Relaxed surfaces of PS2BrZn4 (I-4)

Miller indices refer to the conventional cell with roughly a = 5.5 Å, c = 11.1 Å. A slab's termination, or an adsorbate's site, needn't be the most stable one. Unless it was free, the lattice is the bulk crystal's, which may come from another functional.

A (102) slab (6 Br, 6 P, 12 S and 24 Zn atoms), relaxed in r2SCAN with the first 16 atoms held:
48
Lattice="5.5474 0 0 0 15.6586 0 0 0 24.1766" pbc="T T F"
Zn 1.51 0.003 10.885
S 2.774 1.949 11.13
P 2.774 5.864 11.13
Zn 1.264 7.576 11.14
Br 2.774 9.779 11.13
S 2.774 13.693 11.13
Zn 1.206 11.941 11.161
Zn 1.568 3.937 11.335
Zn 4.284 5.867 12.842
Zn 3.98 2.146 13.118
S 0 3.899 13.087
S 0 7.813 13.087
P 0 11.728 13.087
Zn 4.037 13.44 13.097
Br 0 15.643 13.087
Zn 4.342 9.801 13.292
P 2.892 9.759 6.814
S 2.913 1.984 7.14
S 2.865 5.96 7.125
Br 2.752 13.734 7.192
Zn 2.033 3.979 7.592
Zn 1.766 7.956 7.621
Zn 1.579 0.278 7.712
Zn 1.661 11.36 7.727
Zn 4.266 9.744 8.634
Br 0.018 3.926 9.119
Zn 4.059 1.751 9.167
Zn 3.91 6.183 9.161
S 0.013 7.854 9.17
S 5.51 11.71 9.184
P 5.497 15.642 9.205
Zn 4.3 13.698 9.301
Zn 1.425 11.736 14.881
P 2.775 1.942 15.033
S 2.695 9.748 14.975
Zn 1.266 3.653 15.11
Br 2.83 5.857 15.082
S 2.73 13.681 15.052
Zn 1.116 7.947 15.174
Zn 1.582 0.053 15.386
Zn 4.502 13.894 16.424
Zn 4.486 1.963 16.507
Zn 4.205 9.149 16.495
Zn 4.932 5.871 16.839
Br 5.523 11.77 17.045
S 0.059 0.015 17.108
S 0.137 3.801 17.106
P 0.254 7.88 17.324

A (100) slab (4 Br, 4 P, 8 S and 16 Zn atoms), relaxed in r2SCAN:
32
Lattice="5.5474 0 0 0 11.0497 0 0 0 24.7884" pbc="T T F"
Zn 1.537 6.788 7.748
P 3.005 5.215 7.918
Zn 4.186 9.807 8.115
S 2.649 0.204 8.201
Br 0.002 2.746 8.214
S 0.09 8.271 8.502
Zn 4.199 6.422 9.447
Zn 1.575 4.219 9.507
Zn 4.128 1.437 9.733
Zn 1.362 10.021 9.694
P 5.473 0.085 11.048
S 2.75 2.808 11.007
S 0.076 5.467 10.992
Br 2.82 8.282 10.982
Zn 1.533 1.24 12.208
Zn 3.976 4.333 12.224
Zn 1.241 6.765 12.58
Zn 4.345 9.858 12.564
P 2.848 5.61 13.74
Br 5.501 2.757 13.806
S 0.023 8.333 13.782
S 2.697 10.992 13.796
Zn 1.412 4.497 15.094
Zn 4.193 6.962 15.055
Zn 4.122 0.897 15.341
Zn 1.199 9.744 15.281
S 2.683 2.746 16.286
S 0.125 5.729 16.588
Br 2.772 8.271 16.575
Zn 4.136 4.282 16.674
P 5.316 10.74 16.871
Zn 1.237 1.263 17.041

A (103) slab (4 Br, 4 P, 8 S and 16 Zn atoms), relaxed in r2SCAN with the first 11 atoms held:
32
Lattice="5.5474 0 0 -2.7737 9.9883 0 0 0 25.792" pbc="T T F"
S 2.774 3.801 10.806
Zn 1.51 5.78 10.951
S 2.774 7.64 11.573
Zn 1.568 9.549 12.163
P 0 1.491 12.34
Zn 4.037 3.167 12.685
Br 0 5.329 13.107
Zn -1.568 7.443 13.561
S 0 9.168 13.874
Zn 1.51 1.158 14.019
S 2.774 3.019 14.641
Br 2.818 4.623 6.929
S 2.879 8.396 7.679
Zn 1.622 6.513 7.874
S 0.065 2.295 8.413
Zn 4.779 0.262 8.493
Zn 4.264 4.108 8.913
P -0.045 6.028 9.308
Zn -1.465 7.781 9.558
Br 0.007 9.953 10.036
Zn 1.084 2.23 10.449
Zn 1.547 4.931 15.107
P 2.738 6.86 15.402
Zn 1.254 8.561 15.769
Br 0.058 0.726 16.264
Zn 3.862 2.844 16.7
S -0.106 4.629 16.815
Zn -1.145 6.814 16.895
S 0.172 8.359 17.828
Zn 2.167 0.455 17.935
Zn 1.309 3.537 18.089
P 3.002 2.354 18.808

A (101) slab (3 Br, 3 P, 6 S and 12 Zn atoms), relaxed in r2SCAN with the first 10 atoms held:
24
Lattice="5.5474 0 0 -2.7737 6.182 0 0 0 28.1062" pbc="T T F"
Br 0 1.224 11.221
Zn 1.264 5.32 11.928
P 2.774 3.693 12.46
Zn 1.568 1.93 13.265
S 0 6.162 13.7
Zn -1.264 4.238 14.083
S 0 2.449 14.939
Zn 3.98 0.796 15.523
Br 2.774 4.917 16.179
Zn 1.264 2.831 16.885
P -2.587 6.077 7.137
Zn 4.256 1.398 7.704
Zn 1.763 4.649 8.432
S 2.682 2.477 8.787
Zn 1.404 0.443 9.035
S 0.007 4.918 9.918
Zn 4 3.25 10.625
P 2.818 1.25 17.414
Zn -1.126 5.743 18.401
S 0.002 3.682 18.646
Zn 4.288 1.692 19.158
Zn 1.813 4.231 19.904
S 0.082 0.005 19.994
Br 2.894 2.494 21.121
